Relaxed structures: F-43m CdTe(100) on P41212 TeO2(101)

4 cells of CdTe(100) on 2 of TeO2(101), with [01-1] along [10-1]; the film is strained by +3.5% and −2.8% in the plane and −0.4% along its normal. The learned potential PET-MAD placed the film on the substrate, for up to three pairs of terminations. DFT then relaxed up to 6 Å on each side of the interface, with the rest of the substrate held and the rest of the film rigid, and the same atoms of each slab alone.

The interface (28 Cd, 80 O and 68 Te atoms), relaxed in r2SCAN+rVV10:
176
Lattice="0 8.9761 0 -9.5518 0 0 0 0 56" pbc="T T F"
O -5.684 0.232 7.457
O -0.908 0.232 7.457
Te -4.819 7.467 7.558
Te -0.043 7.467 7.558
O -8.831 5.413 7.7
O -4.055 5.413 7.7
O -5.524 2.971 7.957
O -0.748 2.971 7.957
Te -6.876 1.696 8.287
Te -2.1 1.696 8.287
O -6.179 6.709 8.636
O -1.404 6.709 8.636
O -8.517 8.15 9.045
O -3.741 8.15 9.045
Te -9.382 4.393 9.181
Te -4.606 4.393 9.181
O -7.988 3.124 9.437
O -3.212 3.124 9.437
O -6.44 1.051 10.025
O -1.664 1.051 10.025
O -7.931 5.573 10.329
O -3.155 5.573 10.329
Te -7.28 7.318 10.319
Te -2.504 7.318 10.319
Te -4.866 1.395 11.469
Te -0.091 1.395 11.469
O -8.893 7.744 11.63
O -4.117 7.744 11.63
O -5.422 3.183 11.68
O -0.646 3.183 11.68
O -5.924 5.796 12.187
O -1.148 5.796 12.187
Te -7.055 4.29 12.49
Te -2.279 4.29 12.49
O -6.008 0.507 12.693
O -1.233 0.507 12.693
O -8.396 1.86 13.113
O -3.62 1.86 13.113
Te -9.443 7.053 13.316
Te -4.667 7.053 13.316
O -8.319 5.567 13.603
O -3.543 5.567 13.603
O -7.82 8.14 14.126
O -3.044 8.14 14.126
O -6.507 3.693 14.191
O -1.731 3.693 14.191
Te -7.273 0.957 14.327
Te -2.497 0.957 14.327
Te -4.885 3.952 15.522
Te -0.109 3.952 15.522
O -8.895 1.215 15.658
O -4.119 1.215 15.658
O -5.432 5.744 15.723
O -0.656 5.744 15.723
O -5.931 8.317 16.246
O -1.155 8.317 16.246
Te -7.055 6.831 16.533
Te -2.279 6.831 16.533
O -6.008 3.049 16.737
O -1.233 3.049 16.737
O -8.396 4.401 17.156
O -3.62 4.401 17.156
Te -9.443 0.618 17.36
Te -4.667 0.618 17.36
O -8.319 8.109 17.647
O -3.543 8.109 17.647
O -7.82 1.705 18.17
O -3.044 1.705 18.17
O -6.507 6.234 18.235
O -1.731 6.234 18.235
Te -7.273 3.498 18.37
Te -2.497 3.498 18.37
Te -4.885 6.493 19.566
Te -0.109 6.493 19.566
O -8.895 3.756 19.701
O -4.119 3.756 19.701
O -5.432 8.285 19.767
O -0.656 8.285 19.767
O -5.931 1.882 20.29
O -1.155 1.882 20.29
Te -7.055 0.396 20.577
Te -2.279 0.396 20.577
O -6.008 5.59 20.78
O -1.233 5.59 20.78
O -8.396 6.942 21.2
O -3.62 6.942 21.2
Te -9.438 3.163 21.42
Te -4.664 3.167 21.42
O -8.324 1.659 21.723
O -3.537 1.668 21.708
O -7.812 4.262 22.225
O -3.05 4.27 22.233
O -6.501 8.724 22.267
O -1.751 8.71 22.275
Te -7.265 6.056 22.419
Te -2.472 6.052 22.407
Te -4.875 0.11 23.581
Te -0.146 0.109 23.612
O -5.491 1.865 23.681
O -0.784 1.869 23.668
O -8.851 6.348 23.812
O -4.024 6.412 23.852
O -5.7 4.394 24.376
O -0.981 4.339 24.48
Te -7.016 3.035 24.694
Te -2.271 2.967 24.729
O -6.071 8.201 24.817
O -1.294 8.271 24.923
O -8.441 0.669 25.194
O -3.748 0.59 25.272
Te -9.341 5.715 25.542
Te -4.631 5.764 25.516
O -8.028 4.402 25.858
O -3.325 4.445 25.962
O -1.751 2.114 26.287
O -6.391 2.257 26.262
Te -7.217 8.777 26.341
O -7.961 7.062 26.377
O -3.191 7.071 26.526
Te -2.45 8.896 26.463
Cd -2.701 5.268 28.099
Cd -6.743 2.538 28.431
Te -9.192 1.034 28.783
Te -4.486 0.791 28.938
Te -0.114 5.407 28.94
Te -5.322 5.152 29.046
Cd -9.508 7.777 30.528
Cd -9.488 3.169 30.635
Cd -4.86 7.59 30.676
Cd -4.593 2.993 30.787
Te -2.372 7.568 32.143
Te -7.096 3.062 32.227
Te -7.212 7.563 32.223
Te -2.244 3.072 32.257
Cd -7.135 0.828 33.911
Cd -2.359 0.828 33.911
Cd -7.135 5.316 33.911
Cd -2.359 5.316 33.911
Te -9.523 0.828 35.456
Te -4.747 0.828 35.456
Te -9.523 5.316 35.456
Te -4.747 5.316 35.456
Cd -9.523 3.072 37.161
Cd -4.747 3.072 37.161
Cd -9.523 7.56 37.161
Cd -4.747 7.56 37.161
Te -7.135 3.072 38.706
Te -2.359 3.072 38.706
Te -7.135 7.56 38.706
Te -2.359 7.56 38.706
Cd -7.135 0.828 40.411
Cd -2.359 0.828 40.411
Cd -7.135 5.316 40.411
Cd -2.359 5.316 40.411
Te -9.523 0.828 41.956
Te -4.747 0.828 41.956
Te -9.523 5.316 41.956
Te -4.747 5.316 41.956
Cd -9.523 3.072 43.662
Cd -4.747 3.072 43.662
Cd -9.523 7.56 43.662
Cd -4.747 7.56 43.662
Te -7.117 3.073 45.199
Te -2.377 3.073 45.198
Te -7.153 7.561 45.198
Te -2.341 7.561 45.199
Cd -7.125 0.828 46.918
Cd -2.356 0.83 46.916
Cd -7.132 5.318 46.916
Cd -2.349 5.316 46.918
Te -4.742 0.462 48.518
Te -9.519 1.207 48.507
Te -9.517 4.95 48.518
Te -4.743 5.695 48.507
Cd -4.745 3.079 48.559
Cd -9.52 7.567 48.559

The strained slab of F-43m CdTe(100) alone (28 Cd and 28 Te atoms), relaxed in r2SCAN+rVV10:
56
Lattice="0 8.9761 0 -9.5518 0 0 0 0 33.6" pbc="T T F"
Cd -7.141 0.844 6.983
Te -4.488 0.846 6.978
Te -0.241 0.847 6.979
Te -9.264 5.335 6.978
Te -5.017 5.334 6.979
Cd -2.365 5.332 6.984
Cd -9.527 3.091 8.714
Cd -4.752 3.09 8.713
Cd -9.528 7.579 8.713
Cd -4.752 7.578 8.715
Te -7.139 3.078 10.281
Te -2.364 3.104 10.281
Te -7.141 7.592 10.281
Te -2.364 7.566 10.281
Cd -7.141 0.847 11.977
Cd -2.365 0.847 11.977
Cd -7.141 5.335 11.977
Cd -2.365 5.335 11.977
Te -9.529 0.848 13.522
Te -4.753 0.848 13.522
Te -9.529 5.336 13.522
Te -4.753 5.336 13.522
Cd -9.529 3.091 15.228
Cd -4.753 3.091 15.228
Cd -9.529 7.579 15.228
Cd -4.753 7.579 15.228
Te -7.141 3.092 16.773
Te -2.365 3.092 16.773
Te -7.141 7.58 16.773
Te -2.365 7.58 16.773
Cd -7.141 0.847 18.478
Cd -2.365 0.847 18.478
Cd -7.141 5.335 18.478
Cd -2.365 5.335 18.478
Te -9.529 0.848 20.023
Te -4.753 0.848 20.023
Te -9.529 5.336 20.023
Te -4.753 5.336 20.023
Cd -9.529 3.091 21.728
Cd -4.753 3.091 21.728
Cd -9.529 7.579 21.728
Cd -4.753 7.579 21.728
Te -7.123 3.092 23.266
Te -2.383 3.093 23.265
Te -7.159 7.581 23.265
Te -2.347 7.58 23.266
Cd -7.131 0.847 24.985
Cd -2.363 0.849 24.983
Cd -7.138 5.338 24.983
Cd -2.355 5.335 24.985
Te -4.748 0.482 26.584
Te -9.525 1.227 26.573
Cd -4.751 3.099 26.626
Te -9.524 4.97 26.584
Te -4.749 5.715 26.573
Cd -9.527 7.587 26.626

The interface (28 Cd, 80 O and 68 Te atoms), relaxed in r2SCAN+rVV10:
176
Lattice="0 8.9761 0 -9.5518 0 0 0 0 57.6" pbc="T T F"
O -5.684 0.232 6.582
O -0.908 0.232 6.582
Te -4.819 7.467 6.683
Te -0.043 7.467 6.683
O -8.831 5.413 6.825
O -4.055 5.413 6.825
O -5.524 2.971 7.083
O -0.748 2.971 7.083
Te -6.876 1.696 7.412
Te -2.1 1.696 7.412
O -6.179 6.709 7.762
O -1.404 6.709 7.762
O -8.517 8.15 8.171
O -3.741 8.15 8.171
Te -9.382 4.393 8.307
Te -4.606 4.393 8.307
O -7.988 3.124 8.562
O -3.212 3.124 8.562
O -6.44 1.051 9.15
O -1.664 1.051 9.15
Te -7.28 7.318 9.445
Te -2.504 7.318 9.445
O -7.931 5.573 9.454
O -3.155 5.573 9.454
Te -4.866 1.395 10.594
Te -0.091 1.395 10.594
O -5.422 3.183 10.806
O -0.646 3.183 10.806
O -8.893 7.744 10.755
O -4.117 7.744 10.755
O -5.924 5.796 11.313
O -1.148 5.796 11.313
Te -7.055 4.29 11.615
Te -2.279 4.29 11.615
O -6.008 0.507 11.818
O -1.233 0.507 11.818
O -8.396 1.86 12.238
O -3.62 1.86 12.238
Te -9.443 7.053 12.441
Te -4.667 7.053 12.441
O -8.319 5.567 12.728
O -3.543 5.567 12.728
O -6.507 3.693 13.317
O -1.731 3.693 13.317
O -7.82 8.14 13.251
O -3.044 8.14 13.251
Te -7.273 0.957 13.452
Te -2.497 0.957 13.452
Te -4.885 3.952 14.648
Te -0.109 3.952 14.648
O -8.895 1.215 14.783
O -4.119 1.215 14.783
O -5.432 5.744 14.848
O -0.656 5.744 14.848
O -5.931 8.317 15.372
O -1.155 8.317 15.372
Te -7.055 6.831 15.659
Te -2.279 6.831 15.659
O -6.008 3.049 15.862
O -1.233 3.049 15.862
O -8.396 4.401 16.282
O -3.62 4.401 16.282
Te -9.443 0.618 16.485
Te -4.667 0.618 16.485
O -8.319 8.109 16.772
O -3.543 8.109 16.772
O -7.82 1.705 17.295
O -3.044 1.705 17.295
O -6.507 6.234 17.36
O -1.731 6.234 17.36
Te -7.273 3.498 17.496
Te -2.497 3.498 17.496
Te -4.885 6.493 18.692
Te -0.109 6.493 18.692
O -8.895 3.756 18.827
O -4.119 3.756 18.827
O -5.432 8.285 18.892
O -0.656 8.285 18.892
O -5.931 1.882 19.415
O -1.155 1.882 19.415
Te -7.055 0.396 19.702
Te -2.279 0.396 19.702
O -6.008 5.59 19.906
O -1.233 5.59 19.906
O -8.396 6.942 20.325
O -3.62 6.942 20.325
Te -9.438 3.16 20.548
Te -4.665 3.174 20.55
O -8.318 1.651 20.843
O -3.539 1.67 20.836
O -7.825 4.269 21.358
O -3.032 4.273 21.351
O -6.526 8.662 21.375
O -1.73 8.714 21.4
Te -7.25 6.053 21.532
Te -2.477 6.06 21.538
Te -4.89 0.125 22.622
O -5.595 1.849 22.645
Te -0.114 0.128 22.736
O -0.721 1.876 22.771
O -4.043 6.399 22.939
O -8.799 6.408 23.022
O -5.603 4.287 23.567
O -0.796 4.342 23.631
Te -6.981 3.017 23.848
Te -2.203 3.096 23.856
O -6.059 8.243 23.915
O -1.324 8.303 24.053
O -3.788 0.759 24.258
O -8.488 0.638 24.393
Te -9.203 5.751 24.746
Te -4.516 5.766 24.667
O -3.131 4.535 25.016
O -7.893 4.441 25.084
O -6.403 2.043 25.338
Te -2.525 0.01 25.429
O -1.724 2.102 25.37
Te -7.104 8.885 25.448
O -3.359 7.245 25.54
O -7.903 7.122 25.57
Te -9.46 0.559 27.777
Te -5.664 4.779 27.842
Cd -4.626 6.516 29.618
Cd -4.503 3.196 29.662
Cd -9.222 2.273 29.82
Cd -9.3 7.723 29.751
Te -2.274 7.136 31.071
Te -2.2 2.694 31.158
Te -6.989 7.177 31.226
Te -6.903 2.645 31.291
Cd -2.342 0.398 32.846
Cd -7.085 0.405 32.943
Cd -7.108 4.928 32.899
Cd -2.306 4.946 32.885
Te -9.475 0.425 34.432
Te -4.699 0.425 34.432
Te -9.475 4.913 34.432
Te -4.699 4.913 34.432
Cd -9.475 2.669 36.138
Cd -4.699 2.669 36.138
Cd -9.475 7.157 36.138
Cd -4.699 7.157 36.138
Te -7.087 2.669 37.683
Te -2.311 2.669 37.683
Te -7.087 7.157 37.683
Te -2.311 7.157 37.683
Cd -7.087 0.425 39.388
Cd -2.311 0.425 39.388
Cd -7.087 4.913 39.388
Cd -2.311 4.913 39.388
Te -9.475 0.425 40.933
Te -4.699 0.425 40.933
Te -9.475 4.913 40.933
Te -4.699 4.913 40.933
Cd -9.475 2.669 42.638
Cd -4.699 2.669 42.638
Cd -9.475 7.157 42.638
Cd -4.699 7.157 42.638
Te -7.087 2.669 44.183
Te -2.311 2.669 44.183
Te -7.087 7.157 44.183
Te -2.311 7.157 44.183
Cd -7.078 0.396 45.883
Cd -2.309 0.453 45.88
Cd -7.085 4.941 45.88
Cd -2.302 4.884 45.883
Te -9.472 0.44 47.441
Te -4.696 4.928 47.441
Te -4.694 0.434 47.45
Te -9.469 4.922 47.45
Cd -8.801 2.679 49.024
Cd -5.351 2.69 49.017
Cd -4.025 7.167 49.024
Cd -0.575 7.178 49.017
Te -7.072 2.633 51.07
Te -2.296 7.121 51.07

The strained slab of F-43m CdTe(100) alone (28 Cd and 28 Te atoms), relaxed in r2SCAN+rVV10:
56
Lattice="0 8.9761 0 -9.5518 0 0 0 0 38.4" pbc="T T F"
Te -9.458 0.431 7.486
Te -4.686 4.918 7.486
Cd -9.457 2.122 9.56
Cd -4.684 3.23 9.563
Cd -4.666 6.61 9.559
Cd -9.444 7.719 9.563
Te -7.07 2.676 11.024
Te -2.293 2.677 11.022
Te -7.057 7.164 11.022
Te -2.283 7.165 11.023
Cd -7.046 0.431 12.734
Cd -2.305 0.434 12.734
Cd -7.08 4.922 12.734
Cd -2.27 4.92 12.734
Te -9.451 0.43 14.27
Te -4.675 0.43 14.27
Te -9.451 4.918 14.27
Te -4.675 4.918 14.27
Cd -9.451 2.673 15.975
Cd -4.675 2.673 15.975
Cd -9.451 7.161 15.975
Cd -4.675 7.161 15.975
Te -7.063 2.674 17.52
Te -2.287 2.674 17.52
Te -7.063 7.162 17.52
Te -2.287 7.162 17.52
Cd -7.063 0.429 19.226
Cd -2.287 0.429 19.226
Cd -7.063 4.917 19.226
Cd -2.287 4.917 19.226
Te -9.451 0.43 20.77
Te -4.675 0.43 20.77
Te -9.451 4.918 20.77
Te -4.675 4.918 20.77
Cd -9.451 2.673 22.476
Cd -4.675 2.673 22.476
Cd -9.451 7.161 22.476
Cd -4.675 7.161 22.476
Te -7.063 2.674 24.021
Te -2.287 2.674 24.021
Te -7.063 7.162 24.021
Te -2.287 7.162 24.021
Cd -7.054 0.4 25.721
Cd -2.285 0.458 25.717
Cd -7.061 4.946 25.717
Cd -2.278 4.888 25.721
Te -9.448 0.445 27.279
Te -4.67 0.439 27.288
Te -9.446 4.927 27.288
Te -4.672 4.933 27.279
Cd -8.777 2.684 28.861
Cd -5.327 2.694 28.854
Cd -4.002 7.172 28.861
Cd -0.551 7.182 28.854
Te -7.048 2.637 30.907
Te -2.273 7.125 30.907
